Relaxed surfaces of GaCu3 (P63/mmc)

Miller indices refer to the conventional cell with roughly a = 5.2 Å, c = 4.2 Å. A slab's termination, or an adsorbate's site, needn't be the most stable one. Unless it was free, the lattice is the bulk crystal's, which may come from another functional.

A (0001) slab with H added as an adsorbate (12 Cu, 4 Ga and 1 H atoms), relaxed in RPBE with the first 8 atoms held:
17
Lattice="5.3002 0 0 -2.6501 4.5901 0 0 0 20.6028" pbc="T T F"
Ga 0 3.06 5.613
Cu 1.323 0.764 5.826
Cu 3.978 0.764 5.826
Cu 2.65 3.063 5.826
Cu 0 1.524 7.97
Ga 2.65 1.53 7.978
Cu -1.33 3.828 7.97
Cu 1.33 3.828 7.97
Ga 0 3.06 10.097
Cu 1.31 0.756 10.172
Cu 3.99 0.756 10.172
Cu 2.65 3.077 10.172
Cu 0 1.523 12.359
Ga 2.65 1.53 12.399
Cu -1.331 3.828 12.359
Cu 1.331 3.828 12.359
H 0 3.06 13.206

A (0001) slab with H added as an adsorbate (12 Cu, 4 Ga and 1 H atoms), relaxed in RPBE with the first 8 atoms held:
17
Lattice="5.3002 0 0 -2.6501 4.5901 0 0 0 20.6028" pbc="T T F"
Ga 0 3.06 5.613
Cu 1.323 0.764 5.826
Cu 3.978 0.764 5.826
Cu 2.65 3.063 5.826
Cu 0 1.524 7.97
Ga 2.65 1.53 7.978
Cu -1.33 3.828 7.97
Cu 1.33 3.828 7.97
Cu 1.312 0.758 10.118
Cu 3.988 0.758 10.118
Cu 2.65 3.075 10.118
Ga 0 3.06 10.27
Cu 0 1.522 12.393
Ga 2.65 1.53 12.393
Cu -1.332 3.829 12.393
Cu 1.332 3.829 12.393
H 0 0 13.255

A (0001) slab with CH3 added as an adsorbate (1 C, 12 Cu, 4 Ga and 3 H atoms), relaxed in RPBE with the first 8 atoms held:
20
Lattice="5.3002 0 0 -2.6501 4.5901 0 0 0 20.6028" pbc="T T F"
Ga 0 3.06 5.613
Cu 1.323 0.764 5.826
Cu 3.978 0.764 5.826
Cu 2.65 3.063 5.826
Cu 0 1.524 7.97
Ga 2.65 1.53 7.978
Cu -1.33 3.828 7.97
Cu 1.33 3.828 7.97
Cu 3.975 0.765 10.148
Ga 0 3.06 10.131
Cu 2.65 3.06 10.148
Cu 1.326 0.766 10.153
Cu -0.004 1.522 12.229
Cu -1.334 3.826 12.229
Cu 1.331 3.828 12.228
Ga 2.652 1.531 12.972
C 2.632 1.52 15.026
H 2.629 0.48 15.378
H 1.73 2.037 15.378
H 3.528 2.037 15.393

A (0001) slab with CH3 added as an adsorbate (1 C, 12 Cu, 4 Ga and 3 H atoms), relaxed in RPBE with the first 8 atoms held:
20
Lattice="5.3002 0 0 -2.6501 4.5901 0 0 0 20.6028" pbc="T T F"
Ga 0 3.06 5.613
Cu 1.323 0.764 5.826
Cu 3.978 0.764 5.826
Cu 2.65 3.063 5.826
Cu 0 1.524 7.97
Ga 2.65 1.53 7.978
Cu -1.33 3.828 7.97
Cu 1.33 3.828 7.97
Ga 0 3.06 10.096
Cu 1.301 0.751 10.165
Cu 4 0.751 10.166
Cu 2.65 3.088 10.165
Ga 2.65 1.53 12.262
Cu 0 1.556 12.34
Cu -1.303 3.812 12.339
Cu 1.303 3.812 12.34
C 0.002 3.059 14.082
H 0.002 2.037 14.504
H -0.883 3.569 14.503
H 0.886 3.57 14.504

A (0001) slab with CH3 added as an adsorbate (1 C, 12 Cu, 4 Ga and 3 H atoms), relaxed in RPBE with the first 8 atoms held:
20
Lattice="5.3002 0 0 -2.6501 4.5901 0 0 0 20.6028" pbc="T T F"
Ga 0 3.06 5.613
Cu 1.323 0.764 5.826
Cu 3.978 0.764 5.826
Cu 2.65 3.063 5.826
Cu 0 1.524 7.97
Ga 2.65 1.53 7.978
Cu -1.33 3.828 7.97
Cu 1.33 3.828 7.97
Cu 1.303 0.752 10.117
Cu 3.997 0.752 10.117
Cu 2.65 3.085 10.117
Ga 0 3.06 10.345
Ga 2.65 1.53 12.276
Cu 0 1.491 12.418
Cu -1.359 3.844 12.418
Cu 1.359 3.844 12.418
C 0 0 14.188
H 0 1.022 14.605
H -1.765 4.079 14.605
H 1.765 4.079 14.605

A (0001) slab (12 Cu and 4 Ga atoms), relaxed in RPBE with the first 8 atoms held:
16
Lattice="5.3002 0 0 -2.6501 4.5901 0 0 0 20.6028" pbc="T T F"
Ga 0 3.06 5.613
Cu 1.323 0.764 5.826
Cu 3.978 0.764 5.826
Cu 2.65 3.063 5.826
Cu 0 1.524 7.97
Ga 2.65 1.53 7.978
Cu -1.33 3.828 7.97
Cu 1.33 3.828 7.97
Cu 1.319 0.762 10.151
Cu 3.981 0.762 10.151
Ga 0 3.06 10.167
Cu 2.65 3.067 10.151
Cu -0.001 1.523 12.3
Cu -1.331 3.828 12.3
Cu 1.33 3.828 12.299
Ga 2.649 1.53 12.516
